Relaxed structures: Cu(111) on TaN-ended Ta2N(−12−11) (ε-Fe2N structure)

The metal film is strained to fit the substrate, and the learned potential PET-MAD placed it. DFT then relaxed the substrate's upper half and the film's two nearest planes, with the rest of the film rigid.

The substrate's slab alone (24 N and 48 Ta atoms), relaxed in r2SCAN+rVV10:
72
Lattice="5.7922 7.0747 0 -8.6411 7.0747 0 0 0 27.6227" pbc="T T F"
N -0.527 0.43 5.5
N -1.951 7.505 5.5
N -0.261 4.167 6.297
Ta -7.742 6.339 6.347
Ta -0.525 6.339 6.347
N -5.561 6.509 6.298
N 1.656 6.509 6.298
N -1.685 11.241 6.297
Ta -2.348 4.039 6.504
Ta -5.846 8.58 6.499
Ta 1.37 8.58 6.499
Ta -3.772 11.113 6.504
Ta -0.062 2.023 6.606
Ta -3.421 6.739 6.606
Ta 3.796 6.739 6.606
Ta -1.487 9.098 6.606
Ta -5.412 4.431 6.736
Ta 1.805 4.431 6.736
N -5.324 10.266 7.622
N 1.892 10.266 7.622
Ta -2.381 1.95 8.574
Ta -0.414 4.303 8.619
Ta -5.725 6.631 8.619
Ta 1.492 6.631 8.619
Ta -3.805 9.024 8.574
Ta -1.838 11.378 8.619
N -0.253 2.177 8.788
N -3.608 6.893 8.788
N 3.608 6.893 8.788
N -1.678 9.251 8.788
Ta -0.047 0.038 8.975
Ta 1.884 2.397 8.974
Ta -3.403 4.754 8.974
Ta 3.814 4.754 8.974
Ta -1.471 7.113 8.975
Ta 0.46 9.472 8.974
N -7.213 5.905 9.959
N 0.004 5.905 9.959
Ta -0.452 2.338 10.933
Ta -5.747 4.704 10.924
Ta 1.47 4.704 10.924
Ta -3.807 7.055 10.933
Ta 3.41 7.055 10.933
Ta -1.876 9.412 10.933
N 1.69 2.588 11.161
N -3.629 4.906 11.161
N 3.587 4.906 11.161
N 0.265 9.663 11.161
Ta -3.387 2.772 11.309
Ta -1.484 5.171 11.288
Ta -6.787 7.508 11.289
Ta 0.43 7.508 11.289
Ta -4.811 9.847 11.309
Ta -2.909 12.245 11.288
N -3.304 8.611 12.316
N 3.912 8.611 12.316
Ta -1.786 7.37 13.18
Ta 5.431 7.369 13.18
Ta 1.486 2.688 13.253
Ta -3.767 5.086 13.253
Ta 3.45 5.086 13.253
Ta 0.062 9.762 13.253
Ta -1.372 3.214 13.462
Ta -6.682 5.47 13.458
Ta 0.535 5.47 13.458
Ta -4.846 7.783 13.466
Ta 2.37 7.783 13.466
Ta -2.796 10.288 13.462
N -1.635 5.28 13.637
N -6.924 7.634 13.636
N 0.293 7.634 13.636
N -3.059 12.355 13.637

The strained film alone (76 Cu atoms), relaxed in r2SCAN+rVV10:
76
Lattice="5.7922 7.0747 0 -8.6411 7.0747 0 0 0 27.6227" pbc="T T F"
Cu -2.083 2.009 15.894
Cu 0.501 2.381 15.894
Cu -3.597 3.871 15.894
Cu -1.014 4.243 15.894
Cu 1.57 4.615 15.894
Cu -5.112 5.732 15.894
Cu -2.528 6.105 15.894
Cu 0.056 6.477 15.894
Cu 2.64 6.85 15.894
Cu 5.223 7.222 15.894
Cu -6.626 7.594 15.894
Cu -4.042 7.967 15.894
Cu -1.458 8.339 15.894
Cu 1.125 8.711 15.894
Cu -5.557 9.828 15.894
Cu -2.973 10.201 15.894
Cu -0.389 10.573 15.894
Cu -4.487 12.062 15.894
Cu -1.903 12.435 15.894
Cu 0.626 0.884 17.947
Cu -0.888 2.746 17.947
Cu 1.696 3.119 17.947
Cu -4.986 4.236 17.947
Cu -2.403 4.608 17.947
Cu 0.181 4.98 17.947
Cu 2.765 5.353 17.947
Cu -6.501 6.097 17.947
Cu -3.917 6.47 17.947
Cu -1.333 6.842 17.947
Cu 1.251 7.214 17.947
Cu 3.835 7.587 17.947
Cu -5.431 8.332 17.947
Cu -2.847 8.704 17.947
Cu -0.264 9.076 17.947
Cu 2.32 9.449 17.947
Cu -4.362 10.566 17.947
Cu -1.778 10.938 17.947
Cu -3.292 12.8 17.947
Cu -0.76 1.26 20.009
Cu -2.275 3.122 20.009
Cu 0.309 3.494 20.009
Cu 2.893 3.867 20.009
Cu -3.789 4.984 20.009
Cu -1.205 5.356 20.009
Cu 1.379 5.728 20.009
Cu 3.963 6.101 20.009
Cu -7.887 6.473 20.009
Cu -5.303 6.845 20.009
Cu -2.719 7.218 20.009
Cu -0.136 7.59 20.009
Cu 2.448 7.962 20.009
Cu -6.817 8.707 20.009
Cu -4.234 9.079 20.009
Cu -1.65 9.452 20.009
Cu 0.934 9.824 20.009
Cu -3.164 11.314 20.009
Cu -0.58 11.686 20.009
Cu -2.126 1.757 22.065
Cu 0.458 2.129 22.065
Cu -3.641 3.618 22.065
Cu -1.057 3.991 22.065
Cu 1.527 4.363 22.065
Cu -5.155 5.48 22.065
Cu -2.571 5.852 22.065
Cu 0.013 6.225 22.065
Cu 2.597 6.597 22.065
Cu 5.18 6.97 22.065
Cu -6.669 7.342 22.065
Cu -4.085 7.714 22.065
Cu -1.502 8.087 22.065
Cu 1.082 8.459 22.065
Cu -5.6 9.576 22.065
Cu -3.016 9.948 22.065
Cu -0.432 10.321 22.065
Cu -4.53 11.81 22.065
Cu -1.946 12.182 22.065
